Relaxed structures from a DFT study of As on Ga's site at the Ga core of the 30° Shockley partial in GaAs (F-43m)

They can include metastable forms and reference structures, such as a clean host or a free molecule. Learned potentials proposed many of the starting structures, and made any amorphous part.

The defect in the dipole's cell (As289Ga287, charge -2), relaxed in r2SCAN:
576
Lattice="21.4436 -19.6645 0.9696 20.3312 19.6645 -0.8532 0 0 16.0337" pbc="T T T"
As 12.489 9.41 -0.347
Ga 28.728 10.216 -0.297
As 17.192 6.131 -0.175
Ga 26.452 6.938 -0.197
As 19.486 9.395 -0.16
As 26.426 9.387 -0.209
Ga 14.82 10.223 -0.231
Ga 21.803 10.209 -0.154
As 14.843 12.688 -0.211
Ga 24.12 13.482 -0.151
As 21.906 2.848 -0.054
Ga 17.254 3.676 -0.107
Ga 24.209 3.666 -0.074
As 24.147 6.12 -0.141
Ga 19.511 6.94 -0.141
As 21.807 12.663 -0.124
Ga 17.177 13.49 -0.137
As 17.237 15.947 -0.06
As 24.145 15.933 -0.076
Ga 15.207 0.401 0.049
Ga 19.57 16.777 -0.03
As 12.963 -0.467 0.127
As 26.49 -0.455 0.13
Ga 22.025 0.395 0.066
Ga 12.986 -2.929 0.272
Ga 26.813 -2.887 0.274
As 29.285 -6.937 0.426
Ga 10.735 -6.311 0.446
As 31.613 -3.579 0.435
Ga 31.609 -6.056 0.524
As 10.756 -3.906 0.462
As 8.396 -7.016 0.591
Ga 6.116 -2.897 0.732
Ga 33.972 -2.808 0.854
As 6.162 -0.433 0.93
Ga 3.922 0.427 0.975
As 41.182 -0.423 1.076
Ga 38.902 0.414 1.127
As 34.123 -0.361 1.241
As 4.231 2.875 1.213
Ga 6.604 3.656 1.315
As 6.645 6.124 1.395
Ga 34.473 3.749 1.486
As 34.519 6.185 1.517
Ga 8.988 6.92 1.576
Ga 29.914 6.943 1.629
Ga 11.324 10.255 1.634
As 11.43 2.792 1.7
As 32.182 2.96 1.655
As 13.687 6.126 1.732
As 29.899 9.391 1.667
As 9.588 -0.642 1.826
Ga 13.741 3.662 1.81
As 27.612 6.125 1.797
Ga 16.011 6.945 1.813
As 15.995 9.405 1.786
As 22.961 9.391 1.846
Ga 18.321 10.214 1.84
Ga 25.272 10.208 1.804
As 25.269 12.655 1.833
As 18.434 2.856 1.922
As 25.362 2.852 1.944
Ga 20.741 3.671 1.938
Ga 27.664 3.672 1.87
As 20.678 6.124 1.872
Ga 22.989 6.939 1.863
As 18.334 12.67 1.868
Ga 20.656 13.487 1.888
As 29.968 -0.414 2.044
As 20.701 15.941 1.963
Ga 23.018 16.775 1.951
As 16.32 -0.425 2.084
As 23.143 -0.43 2.114
Ga 11.784 0.369 2.082
Ga 18.597 0.405 2.069
Ga 25.418 0.401 2.118
As 18.731 -16.788 2.188
Ga 21.048 -15.957 2.168
As 21.108 -13.502 2.245
As 21.025 -3.695 2.207
Ga 16.416 -2.88 2.204
Ga 23.332 -2.88 2.222
Ga 16.495 -12.673 2.296
Ga 23.432 -12.688 2.268
As 16.496 -10.226 2.323
As 23.447 -10.232 2.297
Ga 18.806 -9.411 2.286
As 18.779 -6.961 2.273
As 25.758 -6.967 2.327
Ga 14.165 -6.176 2.326
Ga 21.089 -6.147 2.267
As 14.134 -3.726 2.277
As 28.031 -3.686 2.318
Ga 11.885 -9.485 2.426
Ga 25.775 -9.423 2.355
As 11.885 -7.057 2.441
Ga 28.082 -6.139 2.403
Ga 9.585 -3.036 2.424
Ga 30.35 -2.817 2.37
Ga 32.122 0.629 2.378
As 30.448 -10.263 2.502
As 32.784 -6.932 2.556
Ga 7.245 -6.19 2.614
As 7.259 -3.752 2.685
Ga 35.125 -6.146 2.757
As 35.179 -3.688 2.831
Ga 37.536 -2.888 2.925
As 2.786 -0.425 2.949
Ga 7.499 0.343 2.897
Ga 0.523 0.421 3.001
As 37.773 -0.432 3.119
Ga 35.49 0.37 3.199
As 7.818 2.788 3.304
As 35.616 2.857 3.429
Ga 33.373 6.994 3.545
Ga 10.19 3.566 3.645
As 10.168 6.062 3.607
Ga 31.067 3.839 3.664
As 31.047 6.253 3.659
Ga 12.49 6.93 3.712
As 12.492 9.408 3.663
Ga 28.739 10.216 3.693
As 17.191 6.132 3.834
Ga 26.46 6.951 3.807
As 19.488 9.397 3.848
As 26.431 9.398 3.796
Ga 14.823 10.22 3.78
As 14.845 12.684 3.802
As 14.94 2.853 3.854
As 28.827 2.858 3.867
Ga 17.251 3.676 3.905
Ga 24.206 3.674 3.938
As 24.153 6.128 3.869
Ga 19.51 6.942 3.868
Ga 21.805 10.213 3.853
As 21.813 12.666 3.88
Ga 17.177 13.489 3.877
Ga 24.128 13.49 3.852
As 24.17 15.94 3.919
As 21.905 2.854 3.961
As 17.235 15.945 3.957
Ga 19.566 16.776 3.984
As 12.862 -0.441 4.135
As 19.733 -0.418 4.103
As 26.613 -0.42 4.122
Ga 15.13 0.401 4.053
Ga 22.016 0.402 4.105
Ga 28.903 0.378 4.078
As 22.19 -16.784 4.162
Ga 17.579 -15.96 4.207
Ga 24.528 -15.958 4.192
As 17.567 -3.691 4.223
As 24.52 -3.694 4.248
Ga 19.864 -2.87 4.202
As 17.64 -13.503 4.283
As 24.591 -13.501 4.273
Ga 19.953 -12.683 4.258
As 19.964 -10.227 4.289
Ga 15.344 -9.41 4.339
Ga 22.282 -9.413 4.297
As 15.321 -6.965 4.333
As 22.261 -6.958 4.281
Ga 17.622 -6.141 4.279
Ga 24.581 -6.147 4.315
Ga 12.954 -2.898 4.261
Ga 26.837 -2.867 4.289
Ga 26.933 -12.708 4.362
As 13.044 -10.239 4.427
As 26.955 -10.238 4.372
As 29.294 -6.936 4.431
Ga 10.716 -6.213 4.432
As 10.696 -3.785 4.443
As 31.648 -3.582 4.436
Ga 29.286 -9.412 4.48
Ga 31.623 -6.065 4.525
As 8.402 -7.006 4.588
Ga 6.147 -2.872 4.725
Ga 34.035 -2.848 4.846
As 6.273 -0.424 4.894
Ga 4.009 0.407 4.927
Ga 32.246 0.635 4.866
As 41.162 -0.424 5.11
As 34.387 -0.429 5.237
Ga 38.885 0.417 5.161
As 4.253 2.863 5.208
Ga 6.633 3.616 5.314
As 6.659 6.1 5.394
Ga 34.513 3.76 5.452
As 34.537 6.198 5.523
As 32.232 2.976 5.602
Ga 8.994 6.915 5.576
Ga 11.326 10.256 5.642
As 9.444 -0.584 5.682
As 11.422 2.78 5.718
As 13.684 6.126 5.743
Ga 29.894 7.024 5.685
As 29.888 9.454 5.698
Ga 13.723 3.659 5.821
As 27.614 6.144 5.807
Ga 16.008 6.944 5.822
As 15.997 9.404 5.797
Ga 18.323 10.212 5.849
Ga 25.275 10.214 5.813
As 25.272 12.661 5.84
As 18.43 2.861 5.934
As 25.37 2.858 5.948
Ga 27.663 3.688 5.852
As 20.679 6.129 5.882
Ga 22.991 6.944 5.872
As 22.963 9.396 5.854
As 18.343 12.668 5.876
Ga 20.665 13.488 5.894
Ga 23.041 16.778 5.946
As 30.258 -0.338 6.038
Ga 20.739 3.675 5.951
As 20.72 15.942 5.965
As 16.28 -0.415 6.087
As 23.196 -0.418 6.121
Ga 11.61 0.325 6.114
Ga 18.564 0.409 6.081
Ga 25.492 0.404 6.116
As 18.726 -16.784 6.192
Ga 21.045 -15.955 6.175
As 21.035 -3.684 6.221
Ga 16.392 -2.867 6.213
Ga 23.346 -2.87 6.233
As 21.111 -13.499 6.253
Ga 16.508 -12.659 6.302
Ga 23.435 -12.68 6.276
As 16.504 -10.212 6.336
As 23.456 -10.222 6.304
Ga 18.813 -9.4 6.298
As 18.785 -6.949 6.287
As 25.777 -6.949 6.333
Ga 14.151 -6.142 6.335
Ga 21.096 -6.136 6.279
As 14.104 -3.695 6.28
As 28.074 -3.654 6.322
Ga 11.875 -9.425 6.437
Ga 25.785 -9.41 6.36
As 11.861 -6.992 6.437
Ga 28.105 -6.117 6.408
Ga 9.543 -2.869 6.448
Ga 30.401 -2.776 6.36
As 30.451 -10.265 6.508
As 32.786 -6.929 6.568
Ga 7.246 -6.176 6.617
As 7.26 -3.742 6.691
Ga 35.13 -6.153 6.774
As 35.185 -3.695 6.86
Ga 37.537 -2.881 6.942
As 2.857 -0.423 6.921
Ga 7.613 0.317 6.985
Ga 0.593 0.42 6.983
As 37.754 -0.421 7.163
Ga 35.48 0.452 7.25
As 7.813 2.792 7.337
As 35.622 2.909 7.436
Ga 33.374 7.009 7.542
Ga 10.173 3.581 7.644
Ga 31.071 3.767 7.609
As 10.169 6.074 7.617
As 31.067 6.208 7.649
Ga 12.489 6.939 7.72
As 12.492 9.418 7.675
Ga 28.727 10.251 7.718
As 17.189 6.135 7.844
Ga 26.458 6.949 7.821
As 26.431 9.401 7.808
Ga 14.826 10.221 7.792
As 14.852 12.683 7.816
As 14.93 2.854 7.862
As 28.818 2.893 7.864
Ga 17.239 3.678 7.913
Ga 24.216 3.675 7.947
As 24.152 6.129 7.879
Ga 19.508 6.945 7.877
As 19.488 9.4 7.858
Ga 21.806 10.216 7.862
As 21.814 12.67 7.892
Ga 17.187 13.487 7.882
Ga 24.129 13.495 7.86
As 24.167 15.945 7.932
Ga 29.045 0.451 8.031
As 21.911 2.855 7.968
As 17.256 15.942 7.959
Ga 19.591 16.774 7.988
As 12.825 -0.427 8.142
As 19.725 -0.411 8.106
As 26.733 -0.399 8.103
Ga 15.093 0.401 8.063
Ga 22.028 0.402 8.104
As 22.21 -16.783 8.157
Ga 24.546 -15.96 8.183
Ga 17.6 -15.949 8.216
As 17.552 -3.679 8.23
Ga 19.855 -2.863 8.208
As 17.652 -13.493 8.289
As 24.601 -13.501 8.274
Ga 19.965 -12.676 8.266
As 19.976 -10.221 8.296
Ga 15.338 -9.396 8.346
Ga 22.293 -9.404 8.304
As 15.308 -6.948 8.34
As 22.276 -6.949 8.287
Ga 17.613 -6.131 8.287
Ga 24.598 -6.133 8.321
As 24.548 -3.677 8.252
Ga 12.928 -2.875 8.278
Ga 26.871 -2.85 8.294
Ga 26.942 -12.706 8.352
As 13.031 -10.211 8.432
As 26.96 -10.235 8.373
As 29.296 -6.929 8.441
Ga 10.701 -6.165 8.444
As 10.664 -3.74 8.445
Ga 29.29 -9.407 8.484
Ga 31.624 -6.057 8.537
As 31.641 -3.572 8.45
As 8.395 -6.981 8.602
Ga 6.146 -2.875 8.733
Ga 34.012 -2.834 8.854
As 6.264 -0.419 8.92
Ga 4.004 0.413 8.944
As 41.255 -0.429 9.099
Ga 38.992 0.417 9.13
As 34.274 -0.384 9.207
As 4.247 2.871 9.216
Ga 6.618 3.653 9.307
As 6.653 6.126 9.402
Ga 34.521 3.781 9.469
As 34.545 6.213 9.521
As 32.206 3.072 9.613
Ga 8.993 6.926 9.582
As 11.413 2.791 9.722
Ga 29.908 7.004 9.674
As 29.892 9.442 9.698
Ga 11.324 10.27 9.654
As 9.432 -0.558 9.798
Ga 13.715 3.663 9.827
As 13.683 6.129 9.751
As 27.623 6.138 9.817
Ga 16.007 6.946 9.832
As 15.997 9.406 9.81
Ga 25.271 10.213 9.822
As 25.268 12.661 9.85
As 18.421 2.857 9.939
Ga 27.684 3.681 9.896
As 20.674 6.125 9.889
Ga 22.987 6.941 9.881
As 22.961 9.394 9.863
Ga 18.323 10.217 9.86
As 18.342 12.675 9.891
Ga 20.665 13.493 9.906
As 25.386 2.857 9.954
Ga 20.732 3.671 9.954
As 20.721 15.949 9.986
Ga 23.047 16.783 9.964
As 16.233 -0.412 10.109
As 23.237 -0.414 10.103
As 30.136 -0.347 10.116
Ga 11.601 0.344 10.134
Ga 18.534 0.405 10.087
Ga 25.548 0.405 10.097
As 18.762 -16.784 10.186
Ga 21.072 -15.954 10.174
As 21.043 -3.681 10.217
Ga 16.375 -2.863 10.225
Ga 23.355 -2.867 10.232
Ga 32.332 0.738 10.173
As 21.123 -13.498 10.259
Ga 16.518 -12.652 10.305
Ga 23.445 -12.68 10.281
As 16.51 -10.207 10.334
As 23.461 -10.222 10.311
Ga 18.819 -9.397 10.301
As 18.791 -6.947 10.285
As 25.779 -6.947 10.341
Ga 14.139 -6.134 10.349
Ga 21.102 -6.133 10.28
As 14.082 -3.686 10.295
As 28.073 -3.65 10.34
Ga 25.788 -9.408 10.364
Ga 28.105 -6.112 10.42
Ga 30.401 -2.782 10.394
As 30.451 -10.254 10.518
Ga 11.866 -9.399 10.451
As 11.836 -6.951 10.461
Ga 9.527 -2.853 10.468
As 32.783 -6.91 10.586
Ga 7.241 -6.18 10.632
As 7.258 -3.749 10.7
Ga 35.13 -6.14 10.778
As 35.186 -3.678 10.858
Ga 37.554 -2.894 10.94
As 2.876 -0.417 10.965
Ga 0.589 0.417 11.031
Ga 7.567 0.376 10.96
As 37.877 -0.446 11.11
Ga 35.633 0.402 11.133
As 7.784 2.829 11.337
As 35.667 2.869 11.404
Ga 33.383 7 11.543
Ga 10.154 3.584 11.637
Ga 31.062 3.837 11.642
As 10.164 6.076 11.627
As 31.059 6.252 11.678
Ga 12.487 6.934 11.727
As 12.491 9.414 11.682
Ga 28.738 10.223 11.731
Ga 26.46 6.951 11.826
As 26.43 9.4 11.815
Ga 14.821 10.227 11.8
As 14.843 12.693 11.826
As 14.919 2.847 11.87
As 28.839 2.851 11.896
Ga 17.237 3.668 11.923
Ga 24.211 3.671 11.947
As 17.184 6.126 11.853
As 24.154 6.125 11.882
Ga 19.505 6.939 11.886
As 19.487 9.395 11.866
Ga 21.805 10.213 11.871
As 21.816 12.668 11.901
Ga 17.178 13.493 11.897
Ga 24.132 13.491 11.872
As 24.176 15.946 11.948
As 21.909 2.852 11.966
As 17.235 15.95 11.984
Ga 19.57 16.778 12.003
As 19.743 -0.419 12.08
As 26.69 -0.406 12.139
Ga 15.042 0.396 12.108
Ga 22.037 0.399 12.075
As 22.203 -16.783 12.177
Ga 17.623 -15.95 12.204
Ga 24.539 -15.962 12.194
As 17.563 -3.689 12.222
Ga 19.863 -2.87 12.205
As 12.736 -0.437 12.207
Ga 29.012 0.373 12.218
As 17.659 -13.496 12.29
As 24.599 -13.502 12.287
Ga 19.97 -12.678 12.27
As 19.975 -10.223 12.301
Ga 15.346 -9.405 12.347
Ga 22.291 -9.408 12.31
As 15.318 -6.96 12.334
As 22.27 -6.954 12.293
Ga 17.621 -6.139 12.286
Ga 24.591 -6.142 12.329
As 24.535 -3.687 12.257
Ga 12.922 -2.881 12.311
Ga 26.852 -2.854 12.312
Ga 26.935 -12.692 12.36
As 13.042 -10.228 12.42
As 26.957 -10.225 12.384
Ga 29.29 -9.398 12.494
As 29.295 -6.919 12.454
Ga 10.674 -6.132 12.489
As 10.626 -3.672 12.505
As 31.61 -3.528 12.502
As 8.389 -6.999 12.617
Ga 31.618 -6.026 12.555
Ga 6.166 -2.902 12.746
As 32.388 0.608 12.659
Ga 34.001 -2.823 12.851
As 6.352 -0.44 12.927
Ga 4.063 0.415 12.979
As 41.175 -0.42 13.129
As 34.521 -0.379 13.153
Ga 38.889 0.42 13.193
As 4.251 2.875 13.23
Ga 6.605 3.684 13.315
Ga 34.58 3.744 13.435
As 6.648 6.145 13.412
As 32.304 2.918 13.523
As 34.542 6.18 13.52
Ga 8.991 6.931 13.592
As 11.378 2.776 13.739
Ga 29.903 6.979 13.719
As 29.893 9.418 13.721
Ga 11.324 10.266 13.658
Ga 13.711 3.639 13.839
As 13.672 6.11 13.761
As 27.609 6.134 13.824
Ga 16.001 6.934 13.84
As 15.992 9.397 13.814
Ga 25.269 10.202 13.832
As 18.433 2.854 13.943
Ga 27.66 3.68 13.882
As 20.678 6.122 13.896
Ga 22.989 6.936 13.886
As 22.959 9.388 13.871
Ga 18.319 10.209 13.866
As 25.26 12.649 13.864
As 18.339 12.666 13.895
Ga 20.662 13.488 13.912
As 25.363 2.851 13.958
Ga 20.741 3.668 13.959
As 20.714 15.943 13.988
Ga 23.035 16.78 13.97
As 16.304 -0.427 14.076
As 23.173 -0.429 14.103
Ga 18.587 0.402 14.069
Ga 25.46 0.395 14.092
As 18.728 -16.782 14.212
Ga 21.05 -15.96 14.193
As 21.031 -3.693 14.224
Ga 16.404 -2.879 14.223
Ga 23.34 -2.88 14.237
As 21.111 -13.504 14.271
Ga 16.515 -12.67 14.309
Ga 23.435 -12.686 14.291
As 16.504 -10.224 14.34
As 23.45 -10.23 14.32
Ga 18.813 -9.408 14.308
As 18.784 -6.958 14.292
Ga 14.158 -6.168 14.348
Ga 21.094 -6.145 14.288
As 14.117 -3.72 14.286
As 28.05 -3.667 14.347
As 30.201 -0.268 14.303
Ga 11.614 0.36 14.273
Ga 11.877 -9.454 14.439
Ga 25.777 -9.419 14.376
As 11.866 -7.019 14.431
As 25.764 -6.962 14.352
Ga 28.085 -6.121 14.431
Ga 30.331 -2.687 14.432
As 30.449 -10.253 14.526
As 32.778 -6.917 14.587
Ga 7.236 -6.21 14.647
Ga 9.533 -3.006 14.629
As 7.23 -3.774 14.736
Ga 35.116 -6.127 14.788
As 35.155 -3.658 14.879
As 2.854 -0.419 14.949
Ga 37.513 -2.872 14.961
Ga 0.577 0.418 15.012
Ga 7.346 0.411 15.024
As 37.676 -0.407 15.174
As 9.523 -0.625 15.299
Ga 35.386 0.484 15.333
As 7.76 2.84 15.339
As 35.606 2.926 15.475
Ga 33.358 6.942 15.55
Ga 31.05 3.557 15.644
As 10.155 6.075 15.637
As 31.073 6.058 15.644
Ga 10.153 3.586 15.667
Ga 12.485 6.93 15.737
As 14.945 2.846 15.876
As 28.749 2.805 15.891
As 19.735 -0.423 16.101
Ga 28.746 0.326 16.071
As 22.198 -16.785 16.186
Ga 17.596 -15.953 16.241
Ga 24.533 -15.961 16.209
As 17.565 -3.7 16.235
Ga 19.863 -2.876 16.217
As 17.641 -13.499 16.309
As 24.593 -13.503 16.296
Ga 19.955 -12.685 16.283
As 19.964 -10.231 16.312
Ga 22.281 -9.42 16.321
As 15.315 -6.984 16.346
As 22.254 -6.968 16.304
Ga 17.617 -6.153 16.297
Ga 24.571 -6.161 16.339
As 24.502 -3.713 16.27
Ga 26.93 -12.701 16.381
As 13.029 -10.274 16.427
As 26.951 -10.235 16.397
Ga 15.333 -9.435 16.357
Ga 29.283 -9.41 16.506
